Relaxed structures: IrPb on amorphous SiO2

The learned potential PET-MAD made the oxide and the electrode by melting and quenching. DFT then relaxed the atoms toward forces of 0.1 eV/Å.

A periodic stack of oxide and electrode (Ir28O68Pb27Si34), relaxed in r2SCAN:
157
Lattice="10.5 0 0 0 10.5 0 0 0 26.3172" pbc="T T T"
Si 2.214 7.131 0.073
O 6.494 7.544 0.127
O 1.737 5.582 0.199
O 3.96 1.646 0.271
Si 5.017 8.268 0.297
O 8.978 8.665 0.296
O 8.264 3.002 0.506
Si 2.74 2.388 1.017
Si 7.876 7.733 1.001
O 6.44 1.178 1.138
O 1.817 8.093 1.321
O 8.675 6.391 1.516
Si 7.782 1.91 1.676
O 1.793 1.373 1.835
O 4.679 8.389 1.865
O 8.89 0.762 2.047
O 3.357 3.469 2.068
O 7.343 8.446 2.341
Si 1.556 8.665 2.84
O 10.48 9.172 2.83
Si 5.839 8.558 2.94
O 7.384 2.583 3.111
Si 8.981 6.006 3.059
Si 9.559 10.452 3.318
Si 1.722 1.02 3.415
O 2.334 9.99 3.429
O 10.183 4.931 3.504
O 5.819 10.011 3.618
Si 3.503 3.428 3.689
O 7.605 5.507 3.761
O 2.144 7.442 3.753
O 0.188 0.957 3.96
O 5.594 7.359 3.96
O 4.991 3 4.124
O 9.62 7.112 4.139
O 2.521 2.206 4.203
O 3.194 4.927 4.254
O 8.395 10.069 4.419
Si 6.509 2.605 4.493
Si 2.705 6.37 4.844
Si 10.324 5.827 4.933
Si 6.818 10.17 4.897
O 6.579 1.206 5.343
Si 7.583 5.223 5.379
O 7.079 3.702 5.538
O 1.278 5.988 5.617
Si 5.539 7.436 5.571
O 3.915 7.035 5.77
O 9.134 5.328 5.949
O 6.258 8.937 5.884
O 6.546 6.261 6.093
Pb 0.147 0.261 8.291
Pb 8.881 7.863 8.641
Pb 1.97 7.799 8.797
Pb 6.902 0.668 9.08
Pb 0.553 3.24 9.117
Pb 7.835 4.471 9.08
Pb 5.322 7.691 9.071
Pb 3.341 0.873 9.646
Pb 4.432 4.341 9.726
Ir 9.196 10.136 10.527
Ir 8.644 2.254 10.573
Ir 1.301 9.586 10.729
Ir 7.334 8.139 10.909
Pb 1.426 5.788 11.144
Ir 5.303 9.781 11.135
Ir 9.902 7.683 11.21
Ir 3.482 7.898 11.174
Ir 0.533 1.466 11.267
Ir 2.446 3.262 11.356
Ir 6.53 3.533 11.384
Ir 8.179 5.819 11.53
Ir 5.556 6.138 11.594
Ir 4.551 1.722 12.213
Ir 3.128 10.148 12.416
Pb 7.28 0.602 12.473
Pb 9.708 3.731 12.633
Ir 4.401 4.21 12.917
Ir 1.382 8.281 13.002
Ir 3.38 6.496 13.311
Ir 2.039 1.869 13.446
Ir 6.995 4.872 13.581
Pb 5.942 8.14 13.605
Pb 10.452 10.492 13.681
Ir 1.82 4.485 13.827
Pb 9.498 7.093 13.971
Ir 6.056 2.614 14.273
Ir 3.443 8.726 14.675
Ir 8.285 1.253 14.901
Pb 4.047 0.825 15.026
Ir 0.012 2.622 14.984
Ir 1.629 6.812 15.148
Ir 8.178 3.821 15.615
Pb 4.893 5.053 15.639
Ir 7.425 6.553 15.635
Ir 0 5.008 15.817
Pb 7.869 9.386 16.307
Pb 2.315 3.212 16.455
Pb 1.716 9.114 16.828
Pb 5.045 8.014 16.856
Pb 6.479 1.97 16.984
Pb 10.144 0.941 17.222
Pb 9.578 7.132 17.577
Pb 2.117 6.186 17.858
Pb 7.2 5.034 17.997
Pb 10.21 3.903 18.393
O 3.283 9.353 20.052
O 3.293 1.702 20.21
O 4.566 4.198 20.234
O 7.809 0.068 20.333
O 4.952 6.949 20.387
O 9.909 8.769 20.516
O 5.763 1.917 20.785
Si 4.473 8.476 20.789
O 5.575 9.685 20.843
Si 2.911 0.259 20.853
Si 4.352 2.728 20.933
O 1.304 0.214 21.008
Si 6.466 0.521 21.151
Si 4.863 5.503 21.198
Si 8.565 9.427 21.211
Si 0.338 9.589 21.621
O 7.507 8.373 21.866
O 6.171 5.04 22.123
O 3.588 5.567 22.219
O 3.681 0.254 22.315
O 3.919 8.205 22.295
O 9.502 10.222 22.332
O 3.821 3.023 22.459
O 7.021 0.753 22.67
O 1.131 8.666 22.671
Si 3.533 4.383 23.339
Si 4.076 9.48 23.274
Si 6.908 8.255 23.394
O 5.661 9.311 23.704
Si 6.247 5.253 23.781
O 6.247 6.863 23.796
O 2.117 4.425 24.124
Si 7.375 1.248 24.166
O 8.375 2.521 24.17
O 8.296 8.383 24.207
O 4.832 4.628 24.325
Si 1.391 8.914 24.253
O 2.899 9.541 24.403
O 7.481 4.763 24.75
O 5.951 1.525 24.906
O 0.135 9.751 24.86
O 1.4 7.53 25.048
O 8.159 0.219 25.141
Si 9.077 9.406 25.181
Si 8.584 3.656 25.321
O 10.121 4.261 25.308
Si 1.257 4.364 25.525
O 3.812 7.347 26.04
O 5.09 9.817 26.147
O 1.752 3.021 26.244
Si 5.357 0.912 26.292

A periodic stack of oxide and electrode (Ir28O68Pb27Si34), relaxed in r2SCAN:
157
Lattice="10.5 0 0 0 10.5 0 0 0 27.2369" pbc="T T T"
O 1.63 5.869 0.082
O 3.804 10.495 0.219
O 2.867 3.549 0.717
O 5.457 8.533 0.952
Si 6.85 7.739 1.089
O 10.193 7.491 1.151
Si 0.69 6.234 1.357
Si 4.415 9.662 1.436
O 7.998 8.808 1.46
O 10.366 4.849 1.591
O 1.873 1.289 2.003
O 10.253 10.025 2.023
Si 2.619 2.754 2.133
Si 9.468 8.609 2.095
O 3.16 8.841 2.059
O 6.692 6.579 2.247
O 5.159 0.258 2.378
O 10.071 2.247 2.49
O 1.593 6.722 2.63
Si 0.43 0.854 2.666
Si 0.048 3.777 2.798
O 4.133 6.506 2.943
O 3.99 2.508 2.951
Si 2.9 7.57 3.025
O 1.653 3.668 3.068
Si 5.619 6.896 3.415
Si 4.733 1.221 3.598
O 9.241 8.028 3.604
O 5.736 8.534 3.727
O 9.812 4.505 4.005
O 0.67 0.384 4.22
O 5.978 1.831 4.461
O 2.815 8.225 4.506
O 3.806 0.328 4.581
O 8.712 1.843 4.693
O 5.885 6.566 5.011
O 7.444 4.094 5.109
Si 7.252 2.456 5.184
Si 9.009 7.906 5.21
Si 6.008 8.205 5.324
Si 8.97 4.707 5.351
Si 3.384 9.48 5.379
O 9.035 6.318 5.668
O 7.551 8.508 5.715
Si 0.553 10.25 5.71
O 10.152 8.891 5.835
O 4.771 8.922 6.128
Si 9.251 2.057 6.258
O 2.066 9.917 6.251
O 9.684 3.645 6.421
O 10.351 0.937 6.634
O 7.648 2.006 6.762
Pb 3.247 1.196 8.909
Pb 7.902 9.864 9.131
Pb 6.033 2.922 9.323
Pb 0.299 5.912 9.471
Pb 0.695 9.676 9.558
Pb 9.472 3.005 10.238
Pb 7.931 6.531 10.386
Pb 4.858 9.303 10.564
Ir 1.375 1.39 10.92
Pb 2.418 3.904 10.9
Ir 6.686 0.913 11.064
Pb 5.083 5.654 11.111
Ir 9.348 0.437 11.299
Ir 4.22 1.625 11.47
Pb 2.357 7.369 11.564
Ir 7.394 8.928 11.776
Ir 6.17 3.264 12.088
Ir 10.3 5.846 12.22
Pb 10.05 8.64 12.489
Ir 10.495 2.355 12.88
Ir 8.482 4.146 12.906
Ir 7.964 1.633 13.18
Ir 5.613 7.63 13.193
Pb 2.487 0.667 13.328
Ir 8.036 6.778 13.281
Ir 1.547 4.419 13.518
Ir 4.096 3.424 13.583
Pb 5.612 0.094 13.819
Ir 3.632 6.018 13.846
Ir 6.151 5.149 13.918
Ir 1.285 6.996 14.224
Ir 3.436 8.587 14.306
Ir 9.782 5.445 14.806
Pb 10.38 0.382 14.924
Ir 9.46 8.128 15.146
Ir 6.289 2.685 15.176
Ir 9.036 2.87 15.19
Ir 7.786 0.368 15.602
Pb 6.791 8.181 15.634
Ir 3.809 2.011 15.797
Ir 4.48 4.661 15.903
Pb 1.246 3.505 16.056
Ir 1.336 8.849 16.146
Ir 3.699 10.128 16.235
Ir 2.913 6.679 16.283
Pb 7.545 4.931 16.44
Pb 0.132 6.439 17.316
Pb 9.296 9.343 17.735
Pb 1.709 0.825 17.755
Pb 8.49 2.018 17.792
Pb 5.974 10.201 17.837
Pb 5.274 2.831 17.984
Pb 5.448 6.644 17.996
Pb 2.842 4.872 18.429
Pb 2.766 8.434 18.503
O 0.389 2.948 20.07
O 2.685 1.897 20.938
O 5.124 0.614 21.091
O 6.27 5.401 21.053
Si 1.084 1.888 21.159
O 8.764 4.032 21.244
O 0.548 0.356 21.253
Si 10.377 3.911 21.323
O 0.274 8.087 21.26
Si 4.131 1.841 21.625
O 4.879 3.252 21.619
O 0.449 5.418 21.589
Si 7.733 5.162 21.791
O 8.598 6.529 21.845
Si 10.203 6.782 22.064
Si 0.418 9.49 22.115
Si 5.506 4.575 22.287
O 0.57 2.867 22.398
Si 5.081 10.451 22.6
O 4.351 9.01 22.702
O 9.533 9.489 22.998
O 4.037 1.151 23.118
O 6.954 4.489 23.1
O 1.726 9.327 23.068
O 4.353 5.19 23.215
O 6.46 0.021 23.438
O 10.349 7.144 23.669
Si 3.09 8.772 23.729
O 2.997 7.206 24.125
Si 9.4 8.375 24.207
O 7.961 7.669 24.442
O 0.12 1.294 24.52
Si 4.051 6.048 24.56
O 5.45 6.76 24.983
Si 6.574 0.162 25.066
O 3.448 9.594 25.061
O 8.046 0.741 25.462
Si 6.714 7.629 25.479
O 9.815 9.298 25.496
Si 9.651 0.437 25.57
O 5.286 1.01 25.586
O 2.572 1.46 25.73
O 3.433 5.05 25.697
O 6.348 9.189 25.691
Si 1.03 1.932 25.765
Si 3.787 0.419 25.919
O 1.164 3.546 25.978
Si 2.285 4.492 26.729
O 10.491 1.14 26.829
O 7.171 7.027 26.912

A periodic stack of oxide and electrode (Ir28O68Pb27Si34), relaxed in r2SCAN:
157
Lattice="10.5 0 0 0 10.5 0 0 0 27.6806" pbc="T T T"
Si 3.036 5.448 0.297
Si 1.591 9.702 0.343
O 0.681 2.269 0.547
O 0.983 8.236 0.532
Si 0.359 6.769 0.714
O 1.524 5.649 0.863
O 6.408 8.416 1.319
O 3.88 4.553 1.375
Si 3.936 2.915 1.484
O 1.511 0.076 1.705
O 9.83 6.871 1.931
Si 1.218 1.66 1.972
O 5.22 2.271 2.21
O 2.61 2.424 2.284
O 7.046 0.295 2.488
Si 6.819 9.172 2.69
Si 6.27 1.55 3.211
O 0.121 1.834 3.154
O 8.194 8.483 3.283
Si 9.373 7.345 3.395
O 5.463 9 3.587
O 7.151 2.776 3.814
O 8.803 6.007 4.098
O 0.236 7.735 4.23
O 3.164 0.084 4.399
O 5.609 0.852 4.523
Si 4.694 10.003 4.621
Si 10.386 2.272 4.715
O 10.462 3.905 4.741
O 4.568 4.77 5.015
O 2.231 5.957 5.211
Si 9.477 5.098 5.256
O 8.906 1.938 5.4
Si 7.57 2.958 5.385
O 1.087 1.539 5.522
Si 1.036 7.044 5.501
Si 2.593 0.934 5.713
O 3.605 2.216 5.861
O 8.192 4.366 5.916
O 4.608 9.218 6.018
Si 4.599 3.47 6.06
Si 3.616 5.695 6.06
O 6.151 2.922 6.247
O 10.354 6.109 6.192
O 1.717 8.228 6.35
O 3.908 7.072 6.835
Si 3.243 8.732 6.892
O 2.656 10.413 6.966
O 3.808 4.437 7.181
Pb 9.547 8.552 8.575
Pb 5.811 0.178 8.977
Pb 8.589 1.969 9.008
Pb 6.584 7.348 8.993
Pb 1.789 3.069 9.168
Pb 9.093 5.29 9.382
Pb 1.696 6.162 9.727
Pb 3.436 8.748 9.759
Pb 5.432 4.095 9.865
Pb 0.679 0.226 10.081
Ir 8.092 9.843 10.558
Ir 6.562 1.769 11.108
Ir 10.431 3.555 11.143
Ir 10.158 7.717 11.27
Ir 5.813 8.654 11.321
Ir 7.794 4.025 11.538
Ir 7.764 6.85 11.539
Pb 3.763 1.363 11.579
Ir 2.562 4.048 11.68
Ir 9.06 1.588 11.793
Ir 1.913 9.216 12.055
Pb 4.478 6.416 12.235
Ir 1.667 6.567 12.444
Ir 5.277 3.758 12.641
Ir 9.841 9.835 12.604
Ir 9.682 5.532 12.734
Ir 7.192 10.438 12.942
Ir 4.486 9.63 13.307
Ir 7.166 5.325 13.6
Pb 0.708 2.912 13.74
Ir 6.795 8.018 13.73
Ir 0.543 8.292 14.332
Ir 8.818 1.535 14.414
Pb 5.591 1.617 14.353
Pb 2.13 0.045 14.481
Ir 3.083 7.483 14.451
Pb 3.426 4.37 14.844
Ir 0.912 5.71 14.791
Ir 8.678 9.384 14.817
Ir 8.933 6.851 14.94
Ir 9.108 4.199 15.063
Pb 4.997 8.93 15.914
Pb 6.157 5.804 16.094
Ir 7.372 2.675 16.29
Ir 8.551 0.442 16.736
Ir 4.938 2.83 16.801
Pb 2.53 6.744 17.042
Pb 0.46 9.366 17.047
Pb 2.687 1.42 17.228
Pb 10.241 2.597 17.207
Pb 10.054 5.834 17.336
Pb 7.843 8.231 17.416
Pb 6.184 0.709 18.215
Pb 7.631 4.175 18.611
Pb 4.469 4.576 18.718
O 8.063 1.496 20.715
O 10.464 2.696 20.927
O 0.095 0.018 21.149
Si 9.64 1.338 21.302
O 0.627 7.835 21.368
O 1.168 5.086 21.593
Si 0.373 3.737 22.1
O 6.508 0.02 22.217
Si 0.371 9.25 22.17
Si 7.457 1.345 22.28
Si 1.169 6.58 22.278
O 9.021 1.329 22.825
O 2.646 7 22.823
O 9.558 4.279 22.915
O 9.496 9.122 23.01
O 4.426 8.955 23.13
O 1.719 9.414 23.116
O 1.206 2.83 23.173
O 6.649 2.377 23.257
O 0.147 6.538 23.542
Si 5.784 9.763 23.483
Si 2.954 8.414 23.593
O 6.995 8.803 24.023
Si 9.93 5.236 24.187
Si 8.574 9.154 24.326
O 5.353 0.466 24.499
Si 5.953 1.977 24.695
Si 1.059 2.962 24.792
O 8.586 0.101 25.027
O 0.598 4.499 25.047
O 4.878 3.082 25.149
O 8.635 5.621 25.064
O 2.982 8.164 25.202
O 2.434 2.462 25.438
O 9.195 8.137 25.393
O 10.449 2.091 25.561
O 6.96 1.871 25.955
Si 3.658 3.146 26.215
Si 8.774 6.803 26.179
Si 7.903 0.638 26.392
O 5.263 8.416 26.484
O 3.189 4.651 26.566
Si 3.688 8.23 26.675
O 0.754 10.492 26.889
Si 10.498 1.417 27.026
O 7.437 7.128 27.001
O 9.993 6.354 27.108
O 7.22 9.877 27.085
Si 6.582 8.447 27.404
O 8.964 1.2 27.455
O 3.105 9.499 27.495
O 3.962 2.379 27.613
O 3.557 6.926 27.622

A periodic stack of oxide and electrode (Ir28O68Pb27Si34), relaxed in r2SCAN:
157
Lattice="10.5 0 0 0 10.5 0 0 0 26.5518" pbc="T T T"
O 3.047 8.73 0.045
Si 7.015 3.945 0.18
O 5.722 4.912 0.223
O 10.185 2.691 0.604
Si 4.226 5.366 0.645
O 8.347 4.658 0.749
O 2.238 2.093 0.951
O 8.38 9.439 1.043
O 6.811 2.633 1.111
O 0.366 5.158 1.226
Si 9.701 4.039 1.368
O 4.161 6.77 1.464
Si 3.077 7.978 1.497
O 3.608 4.235 1.608
O 1.609 7.406 1.817
O 4.566 1.797 2.032
Si 3.245 2.726 2.034
O 9.464 7.229 2.036
Si 0.384 6.46 2.196
Si 8.883 8.694 2.387
Si 6.064 2.202 2.481
O 3.437 9.053 2.627
O 9.499 3.795 2.968
O 10.096 9.416 3.171
O 6.901 1.037 3.256
O 7.574 8.694 3.342
O 2.552 2.788 3.486
O 5.912 3.437 3.551
O 0.481 5.866 3.715
O 6.878 6.174 3.69
O 0.434 1.246 3.797
Si 3.93 9.266 4.143
Si 10.143 4.575 4.25
Si 6.674 7.72 4.233
O 4.342 0.325 4.321
O 5.182 8.259 4.382
Si 10.283 10.406 4.44
Si 1.46 2.253 4.541
Si 7.427 0.936 4.81
O 8.8 0.192 4.994
O 0.617 3.563 5.061
Si 6.15 3.311 5.157
O 8.949 5.118 5.208
Si 7.47 5.751 5.178
O 7.538 2.474 5.332
O 2.805 9.061 5.277
O 2.137 1.416 5.744
O 7.335 7.303 5.718
O 0.597 9.915 5.731
O 6.355 0.236 5.83
Si 4.815 0.82 5.807
O 4.944 2.453 5.824
O 6.391 4.742 5.857
Si 2.184 10.292 6.269
O 3.858 0.161 6.926
Pb 0.088 2.744 8.184
Pb 3.141 6.361 8.221
Pb 9.898 6.638 8.348
Pb 8.6 9.767 8.371
Pb 5.191 8.778 8.733
Pb 7.131 2.139 8.786
Pb 3.392 3.228 8.761
Pb 1.502 9.907 8.993
Pb 6.184 5.324 9.434
Ir 8.9 4.367 9.571
Ir 1.211 4.682 10.109
Ir 1.508 7.313 10.123
Ir 6.617 10.418 10.39
Ir 1.56 2.03 10.524
Pb 4.02 0.746 10.842
Ir 9.899 8.768 10.78
Pb 7.303 7.78 10.997
Pb 9.373 1 11.058
Ir 3.524 5.764 11.089
Ir 3.589 8.551 11.086
Ir 9.906 6.172 11.236
Ir 4.667 3.386 11.257
Ir 7.267 3.472 11.408
Ir 10.033 3.558 11.805
Ir 5.8 5.42 12.533
Pb 1.404 9.729 12.524
Ir 6.193 1.461 12.586
Ir 5.591 9.479 12.793
Pb 2.317 3.106 13.072
Ir 8.344 5.242 13.092
Pb 1.474 6.251 13.144
Ir 4.276 7.312 13.202
Ir 9.401 7.852 13.266
Ir 8.213 2.716 13.681
Ir 0.077 1.52 13.758
Ir 6.905 7.386 13.78
Pb 8.241 10.44 14.129
Ir 10.448 4.169 14.404
Pb 5.466 3.489 14.546
Pb 4.068 0.517 14.67
Ir 2.671 7.929 15.057
Ir 1.419 10.3 15.209
Ir 8.826 6.228 15.352
Ir 5.21 8.612 15.398
Ir 0.079 8.168 15.499
Ir 7.9 8.612 16.059
Pb 0.845 2.279 16.402
Pb 8.353 3.57 16.35
Pb 1.483 5.805 16.409
Pb 6.109 6.122 16.399
Pb 6.46 0.501 16.895
Pb 3.104 9.251 17.413
Pb 9.922 10.072 17.443
Pb 9.398 6.998 17.977
Pb 6.22 8.454 18.422
O 4.508 4.053 19.531
O 2.187 2.331 20.46
O 7.077 3.285 20.5
O 9.908 3.331 20.591
Si 3.297 3.582 20.587
Si 5.647 4.064 20.774
O 2.003 4.62 20.806
O 8.639 1.106 21.054
Si 0.982 3.327 21.09
O 10.003 9.192 21.122
Si 8.472 2.726 21.19
O 5.989 5.571 21.292
O 8.133 7.078 21.397
O 4.477 3.398 21.761
Si 9.336 10.473 21.969
Si 9.154 8.131 22.072
Si 6.924 6.433 22.297
O 0.859 3.047 22.679
O 8.263 3.015 22.76
O 8.342 9.418 22.762
O 10.328 0.625 23.072
O 6.243 7.685 23.067
O 10.015 7.299 23.162
O 7.517 5.454 23.427
O 1.827 5.201 23.607
Si 0.811 4.001 23.972
Si 8.229 4.106 23.953
O 2.878 7.494 24.199
O 9.776 4.417 24.305
O 4.559 9.488 24.273
Si 5.905 8.52 24.415
Si 0.068 0.119 24.606
O 0.687 9.134 24.569
Si 10.414 7.716 24.69
Si 2.249 6.155 24.827
O 7.371 3.538 25.195
Si 3.771 8.388 25.199
O 1.439 3.443 25.339
O 6.969 9.355 25.251
O 9.165 0.114 25.397
O 1.051 0.995 25.494
O 0.826 6.641 25.456
O 5.154 7.513 25.474
O 9.086 7.934 25.572
O 3.24 5.509 25.911
Si 8.382 9.338 25.991
Si 1.087 2.305 26.422

A periodic stack of oxide and electrode (Ir28O68Pb27Si34), relaxed in r2SCAN:
157
Lattice="10.5 0 0 0 10.5 0 0 0 27.2953" pbc="T T T"
O 5.446 4.452 0.031
Si 0.482 6.117 0.202
O 1.105 1.835 0.401
Si 0.167 3.177 0.564
O 4.376 8.049 0.622
O 7.149 9.589 0.702
O 0.708 4.658 0.886
O 0.639 9.767 0.906
O 0.025 7.212 1.316
Si 5.364 5.155 1.47
O 6.602 6.27 1.625
O 3.877 5.761 1.703
O 9.579 2.937 1.756
Si 3.717 7.378 1.926
Si 0.748 8.526 1.951
O 6.155 0.836 2.2
O 2.264 8.02 2.2
Si 7.274 10.115 2.194
O 8.76 0.191 2.506
O 5.949 4.337 2.799
Si 7.078 5.551 3.041
O 8.605 5.042 3.09
Si 9.405 3.639 3.209
O 4.589 7.684 3.224
O 6.985 8.93 3.285
O 0.085 9.068 3.349
Si 5.354 1.109 3.551
Si 9.859 10.494 3.699
O 0.549 1.133 3.848
O 3.993 1.946 3.844
O 0.376 3.758 3.923
Si 5.916 7.956 4.074
O 4.93 10.14 4.095
O 8.563 2.693 4.205
O 6.751 6.555 4.266
O 6.416 1.646 4.633
Si 0.75 2.453 4.83
O 8.993 0.214 5.086
Si 3.551 1.815 5.438
Si 8.787 1.786 5.548
O 2.186 2.616 5.524
O 5.315 8.308 5.6
Si 4.799 9.847 5.699
O 3.419 0.234 5.949
O 10.229 2.294 6.09
Si 6.175 1.658 6.239
O 4.758 2.474 6.369
O 5.888 0.11 6.657
O 7.668 2.059 6.712
Pb 7.018 7.493 8.3
Pb 3.958 6.157 8.506
Pb 3.229 2.648 9.054
Pb 7.778 4.436 9.168
Pb 9.767 8.97 9.315
Pb 0.978 6.131 9.441
Pb 2.481 9.835 9.885
Pb 5.991 0.414 9.962
Ir 4.931 8.449 9.961
Pb 0.158 1.742 10.067
Ir 5.662 3.113 10.331
Ir 5.794 5.924 10.534
Ir 10.006 4.256 10.804
Ir 3.419 4.543 10.937
Ir 7.33 8.524 10.87
Ir 3.212 7.09 11.321
Ir 0.953 8.375 11.664
Pb 9.042 6.629 11.852
Pb 7.871 2.853 11.993
Pb 9.112 10.324 12.092
Ir 1.556 3.06 12.207
Ir 1.243 5.694 12.255
Pb 4.266 2.154 12.471
Ir 1.459 0.414 12.626
Pb 4.099 9.428 12.791
Pb 5.014 5.555 13.136
Ir 9.933 4.058 13.447
Pb 6.766 8.363 13.627
Ir 2.362 7.477 13.861
Ir 0.103 8.871 14.126
Ir 1.979 4.548 14.401
Ir 2.561 2.022 14.631
Ir 10.406 6.343 14.564
Pb 10.295 1.794 14.697
Ir 8.458 10.21 14.839
Pb 6.527 1.733 14.936
Ir 2.233 9.994 14.993
Ir 4.403 3.701 15.068
Pb 7.989 5.061 15.121
Ir 5.801 6.536 15.72
Ir 4.376 0.441 16.026
Ir 3.98 8.4 15.985
Ir 3.291 5.926 16.078
Ir 9.024 8.006 16.142
Ir 1.27 7.778 16.312
Ir 6.47 9.13 16.292
Ir 0.101 10.178 16.476
Pb 0.72 4.969 16.945
Pb 2.124 1.449 17.388
Pb 8.23 0.783 17.545
Pb 5.086 4.407 17.605
Pb 7.15 7.144 18.12
Pb 3.125 7.489 18.407
Pb 5.254 10.242 18.516
Pb 10.255 8.467 18.594
O 8.534 4.297 20.056
O 0.444 5.609 20.42
O 0.469 2.879 20.454
Si 10.079 4.225 20.68
O 1.65 0.458 21.405
O 1.699 8.088 21.494
Si 7.944 4.617 21.596
Si 1.121 6.521 21.645
Si 0.754 1.827 21.686
O 7.831 6.228 21.754
O 8.772 8.67 21.794
O 9.763 1.094 21.887
O 6.614 3.897 22.166
O 9.416 4.165 22.223
O 2.268 5.475 22.156
Si 1.561 9.551 22.279
Si 9.25 10.118 22.444
O 10.378 6.72 22.639
Si 8.839 7.217 22.562
O 1.545 2.858 22.776
O 4.061 3.652 23.032
Si 2.51 4.179 23.137
O 0.145 9.604 23.116
O 7.861 10.442 23.181
Si 5.632 3.382 23.381
O 2.627 9.751 23.479
O 5.973 1.797 23.64
O 8.395 7.088 24.107
Si 7.261 0.998 24.22
O 8.475 2.041 24.543
O 2.267 4.936 24.598
O 5.98 4.147 24.754
O 1.743 7.722 24.759
Si 2.203 9.295 24.982
Si 2.471 6.372 25.361
O 4.049 6.736 25.527
O 7.006 0.172 25.593
Si 8.576 6.817 25.687
O 1.17 10.322 25.734
O 6.009 8.35 25.918
O 3.548 9.319 25.866
Si 8.804 2.268 26.107
Si 6.63 4.336 26.218
O 7.487 5.707 26.162
O 9.976 6.205 26.234
Si 4.494 8.091 26.317
O 8.508 8.341 26.267
O 9.984 3.327 26.388
Si 7.208 9.291 26.435
O 9.414 0.861 26.747
O 7.463 3.002 26.681
O 1.954 6.379 26.896
Si 0.477 0.426 27.088

A periodic stack of oxide and electrode (Ir28O68Pb27Si34), relaxed in r2SCAN:
157
Lattice="10.5 0 0 0 10.5 0 0 0 25.3138" pbc="T T T"
Si 6.797 4.487 0.31
Si 4.056 5.616 0.448
O 9.199 2.253 0.501
O 3.194 4.28 0.832
O 5.564 5.308 0.894
O 5.601 9.482 0.91
Si 4.254 10.423 0.935
Si 0.561 6.776 0.951
O 9.444 6.945 1
O 8.192 9.64 0.979
O 0.838 5.186 1.061
O 3.609 6.93 1.246
O 1.142 2.508 1.303
O 2.969 9.504 1.258
O 7.987 4.644 1.406
Si 1.785 3.993 1.578
Si 10.152 2.009 1.787
Si 8.605 6.001 2.017
O 4.351 1.075 2.088
O 1.317 7.638 2.12
Si 2.878 8.108 2.052
O 10.008 0.449 2.315
Si 8.513 10.253 2.437
O 7.56 1.031 2.685
O 7.403 6.849 2.68
O 9.677 2.992 2.979
O 9.735 5.709 3.129
O 1.889 4.035 3.197
O 5.863 2.895 3.413
O 3.659 8.438 3.453
Si 4.667 1.728 3.555
O 8.162 9.172 3.618
O 3.658 5.937 3.902
Si 6.971 1.79 3.983
Si 7.504 7.718 4.038
O 3.299 2.136 4.321
O 5.708 0.83 4.512
Si 4.339 7.354 4.466
Si 9.654 3.014 4.597
Si 2.089 3.195 4.572
O 5.948 7.666 4.62
Si 9.868 5.956 4.709
O 8.237 2.216 4.934
O 0.669 2.472 4.999
O 0.928 6.372 5.021
O 8.639 7.021 5.027
Si 2.517 5.919 5.143
O 9.532 4.474 5.309
O 2.479 4.364 5.654
O 3.396 7.17 5.847
Pb 4.505 10.211 7.875
Pb 6.04 5.365 8.108
Pb 9.14 7.005 8.181
Pb 7.894 2.681 8.469
Pb 7.521 10.001 8.849
Pb 3.606 2.84 8.925
Pb 3.233 6.896 9.003
Pb 0.476 4.414 9.301
Pb 10.432 0.698 9.588
Ir 7.038 7.37 9.926
Ir 8.287 5.066 10.04
Ir 5.888 3.439 10.235
Ir 4.958 8.769 10.166
Ir 4.922 0.882 10.371
Pb 0.528 7.772 10.556
Ir 9.368 2.82 10.953
Pb 2.526 10.326 11.322
Ir 7.215 1.427 11.417
Pb 5.252 5.798 11.488
Ir 7.263 9.311 11.598
Ir 3.167 7.599 11.737
Ir 10.233 5.385 11.82
Ir 7.964 6.627 12.219
Ir 7.434 4.037 12.362
Pb 0.965 2.434 12.592
Pb 4.384 2.547 12.575
Ir 4.959 9.38 12.736
Pb 9.68 9.865 12.839
Pb 2.372 5.211 13.139
Ir 0.74 7.411 13.293
Ir 8.734 2.016 13.41
Ir 6.755 0.431 13.897
Ir 6.982 8.297 14.017
Ir 2.696 9.003 13.978
Ir 4.585 7.218 14.121
Ir 6.756 5.693 14.435
Ir 6.237 3.084 14.488
Ir 4.233 0.499 14.607
Pb 9.576 4.413 14.595
Ir 9.119 7.092 14.615
Ir 4.314 4.849 15.307
Ir 0.485 8.876 15.392
Ir 2.398 6.921 15.54
Pb 0.172 1.091 15.553
Pb 2.972 2.505 15.806
Ir 8.055 1.928 15.946
Ir 1.51 4.657 16.299
Pb 8.329 9.544 16.258
Pb 5.769 7.6 16.58
Pb 2.822 9.467 16.845
Pb 5.725 0.866 16.9
Pb 6.677 4.377 16.984
Pb 10.323 6.76 17.186
Pb 9.862 3.425 17.606
Pb 3.49 5.592 17.892
O 7.758 9.5 19.555
O 9.636 0.871 19.838
O 2.004 1.192 19.994
O 6.909 6.66 19.999
O 4.625 1.92 20.234
O 7.184 1.675 20.268
Si 8.169 0.391 20.393
Si 7.293 8.177 20.439
O 1.581 5.063 20.545
Si 0.491 1.243 20.645
O 6.07 4.129 20.683
Si 5.968 2.518 20.943
Si 3.276 1.491 21.009
Si 6.71 5.532 21.221
O 0.313 2.76 21.267
O 6.234 8.882 21.512
Si 1.532 3.782 21.62
O 8.437 8.006 21.632
O 0.581 0.082 21.744
O 3.332 6.675 21.75
O 2.822 2.829 21.822
Si 1.837 6.102 21.815
O 8.146 5.088 21.861
O 8.162 0.027 22.01
O 3.615 0.277 22.033
O 0.883 7.357 22.153
O 5.79 6.313 22.321
Si 7.558 9.085 22.519
O 5.805 2.254 22.557
O 1.579 4.849 22.877
Si 4.41 6.935 22.929
Si 0.52 10.398 23.324
O 8.181 2.294 23.386
Si 8.708 5.172 23.386
O 4.243 8.514 23.386
Si 3.511 9.981 23.446
Si 0.085 7.612 23.548
O 9.383 6.586 23.63
O 10.028 9.149 23.657
O 1.945 9.844 23.807
O 0.137 1.353 23.922
Si 6.68 2.056 23.905
O 9.796 4.042 23.877
O 7.221 8.721 24.05
Si 9.521 2.483 24.245
O 4.033 5.989 24.191
O 7.377 5.156 24.287
O 6.699 0.598 24.545
O 4.068 0.396 24.694
O 1.055 7.323 24.822
O 6.299 3.019 25.157
Si 6.923 9.713 25.308
